Relaxed surfaces of FeSbS (P21/c)

Miller indices refer to the conventional cell with roughly a = 6.0 Å, b = 5.9 Å, c = 6.0 Å, beta = 112.0°. A slab's termination, or an adsorbate's site, needn't be the most stable one. Unless it was free, the lattice is the bulk crystal's, which may come from another functional.

A (010) slab (8 Fe, 8 S and 8 Sb atoms), relaxed in r2SCAN+rVV10:
24
Lattice="5.9975 0 0 -2.2662 5.5304 0 0 0 24.7301" pbc="T T F"
Sb 1.801 4.836 7.037
S 0.109 1.892 7.136
Fe -0.388 3.78 7.994
Fe 4.217 1.683 8.166
Sb 1.868 0.703 8.628
S 3.595 3.717 8.737
S 4.764 0.928 10.087
Sb 0.694 3.483 10.145
Fe 2.973 4.451 10.799
Fe 0.748 1.085 10.98
Sb 3.042 2.044 11.668
S -1.035 4.579 11.704
S 0.099 1.814 13.026
Sb 1.909 4.809 13.062
Fe -0.385 3.85 13.75
Fe 4.106 1.686 13.931
Sb 1.827 0.717 14.585
S 3.631 3.693 14.644
S 4.728 0.952 15.993
Sb 0.734 3.468 16.102
Fe 3.083 4.448 16.564
Fe 0.745 1.015 16.736
S -1.024 4.657 17.595
Sb 2.934 2.071 17.693

A (100) slab (8 Fe, 8 S and 8 Sb atoms), relaxed in r2SCAN+rVV10:
24
Lattice="5.8881 0 0 0 5.9767 0 0 0 23.7438" pbc="T T F"
Sb 0.764 2.953 7.107
Sb 2.18 5.941 7.107
Fe 5.834 0.811 8.054
Fe 2.998 3.8 8.054
S 3.742 1.706 8.239
S 5.09 4.695 8.239
S 0.829 1.357 9.878
S 2.115 4.346 9.878
Fe 2.846 2.268 10.19
Fe 0.098 5.257 10.19
Sb 3.72 0.026 11.06
Sb 5.112 3.014 11.06
Sb 2.168 2.248 12.683
Sb 0.776 5.236 12.683
Fe 3.042 0.006 13.554
Fe 5.79 2.994 13.554
S 5.059 0.917 13.866
S 3.773 3.905 13.866
S 2.146 0.568 15.505
S 0.798 3.556 15.505
Fe 0.054 1.463 15.69
Fe 2.89 4.451 15.69
Sb 3.708 2.31 16.637
Sb 5.124 5.298 16.637

A (11-1) slab (12 Fe, 12 S and 12 Sb atoms), relaxed in r2SCAN+rVV10:
36
Lattice="6.6714 0 0 -3.3544 7.7063 0 0 0 25.3001" pbc="T T F"
S 0.152 4.656 7.215
Sb 3.297 5.534 7.416
Sb 1.618 2.039 8.027
S 5.057 2.264 8.292
Fe -1.284 4.42 8.751
Fe 6.247 0.569 8.854
Fe 1.32 4.614 8.947
Fe 3.742 0.796 9.074
Sb -1.595 6.945 9.319
S 1.539 6.757 9.576
Sb 3.386 4.186 10.356
S -0.08 4.137 10.565
S 3.421 1.682 10.971
Sb -0.013 1.607 11.074
S -1.582 6.759 11.986
Sb 1.619 6.631 12.139
Fe 2.026 1.206 12.58
Fe -0.347 5.07 12.592
Fe 4.683 1.376 12.72
Fe 3.701 5.219 12.708
Sb 1.736 3.658 13.161
S 4.937 3.53 13.314
Sb 0.051 0.976 14.226
S 3.288 0.901 14.329
S 3.434 6.152 14.735
Sb -0.031 6.103 14.944
S 1.816 3.532 15.724
Sb 4.95 3.344 15.981
Fe 2.967 1.787 16.226
Fe 0.462 2.014 16.446
Fe 2.034 5.675 16.353
Fe -2.033 5.869 16.549
S 1.652 0.319 17.008
Sb 5.09 0.544 17.273
Sb 0.058 4.755 17.884
S 3.203 5.633 18.085

A (001) slab (8 Fe, 8 S and 8 Sb atoms), relaxed in r2SCAN+rVV10:
24
Lattice="5.8881 0 0 0 5.9975 0 0 0 23.8953" pbc="T T F"
Sb 5.039 3.006 7.192
S 3.748 5.896 7.431
Fe 2.893 1.832 7.666
S 0.82 1.179 8.158
Fe 5.705 5.208 8.16
Sb 2.135 4.169 8.346
Sb 3.746 1.839 9.947
S 5.07 4.763 10.145
Fe 0.113 0.738 10.268
Fe 3.039 4.118 10.856
S 2.141 0.097 10.995
Sb 0.778 3.043 11.219
Sb 5.11 0.688 12.676
S 3.747 3.634 12.9
Fe 2.849 5.61 13.039
Fe 5.775 2.993 13.627
S 0.818 4.966 13.75
Sb 2.142 1.892 13.948
Sb 3.753 5.56 15.55
S 5.068 2.552 15.738
Fe 0.183 4.52 15.735
Fe 2.995 1.899 16.229
S 2.14 3.833 16.464
Sb 0.849 0.725 16.703
